Relaxed structures: Pd(001) on SrO(001) (rock salt structure)

The metal film is strained to fit the substrate, and the learned potential PET-MAD placed it. DFT then relaxed the substrate's upper half and the film's two nearest planes, with the rest of the film rigid.

The substrate's slab alone (20 O and 20 Sr atoms), relaxed in r2SCAN+rVV10:
40
Lattice="3.6347 7.2695 0 -7.2695 3.6347 0 0 0 27.4102" pbc="T T F"
Sr 0 -0.001 5.5
Sr -3.635 3.634 5.5
Sr 0 3.634 5.5
Sr -3.635 7.269 5.5
Sr 0 7.269 5.5
O -1.817 1.817 5.555
O -5.452 5.451 5.555
O -1.817 5.451 5.555
O 1.817 5.451 5.555
O -1.817 9.086 5.555
O 0 0 8.036
Sr -1.817 1.817 8.036
O -3.635 3.635 8.036
O 0 3.635 8.036
Sr -5.452 5.452 8.036
Sr -1.817 5.452 8.036
Sr 1.817 5.452 8.036
O -3.635 7.27 8.036
O 0 7.27 8.036
Sr -1.817 9.087 8.036
Sr 0 0 10.616
O -1.817 1.817 10.644
Sr -3.635 3.635 10.616
Sr 0 3.634 10.616
O -5.452 5.452 10.644
O -1.817 5.452 10.644
O 1.817 5.452 10.644
Sr -3.635 7.269 10.616
Sr 0 7.269 10.616
O -1.817 9.086 10.644
O 0 0 13.1
O -3.635 3.634 13.1
O 0 3.634 13.1
O -3.635 7.269 13.1
O 0 7.269 13.1
Sr -1.817 1.817 13.16
Sr -5.452 5.452 13.16
Sr -1.817 5.452 13.16
Sr 1.817 5.452 13.16
Sr -1.817 9.087 13.16

The strained film alone (36 Pd atoms), relaxed in r2SCAN+rVV10:
36
Lattice="3.6347 7.2695 0 -7.2695 3.6347 0 0 0 27.4102" pbc="T T F"
Pd -0.422 1.894 15.373
Pd -2.845 3.105 15.373
Pd -5.268 4.317 15.373
Pd 0.79 4.317 15.373
Pd -1.633 5.528 15.373
Pd -4.057 6.74 15.373
Pd 2.001 6.74 15.373
Pd -0.422 7.952 15.373
Pd -2.845 9.163 15.373
Pd -2.238 1.289 17.339
Pd -4.662 2.5 17.339
Pd -7.085 3.712 17.339
Pd -1.027 3.712 17.339
Pd -3.45 4.923 17.339
Pd -5.873 6.135 17.339
Pd 0.185 6.135 17.339
Pd -2.238 7.346 17.339
Pd -4.662 8.558 17.339
Pd -0.419 1.896 19.323
Pd -2.842 3.107 19.323
Pd -5.266 4.319 19.323
Pd 0.792 4.319 19.323
Pd -1.631 5.53 19.323
Pd -4.054 6.742 19.323
Pd 2.004 6.742 19.323
Pd -0.419 7.954 19.323
Pd -2.843 9.165 19.323
Pd -2.237 1.29 21.269
Pd -4.66 2.501 21.269
Pd -7.083 3.713 21.269
Pd -1.025 3.713 21.269
Pd -3.448 4.925 21.269
Pd -5.871 6.136 21.269
Pd 0.186 6.136 21.269
Pd -2.237 7.348 21.269
Pd -4.66 8.559 21.269
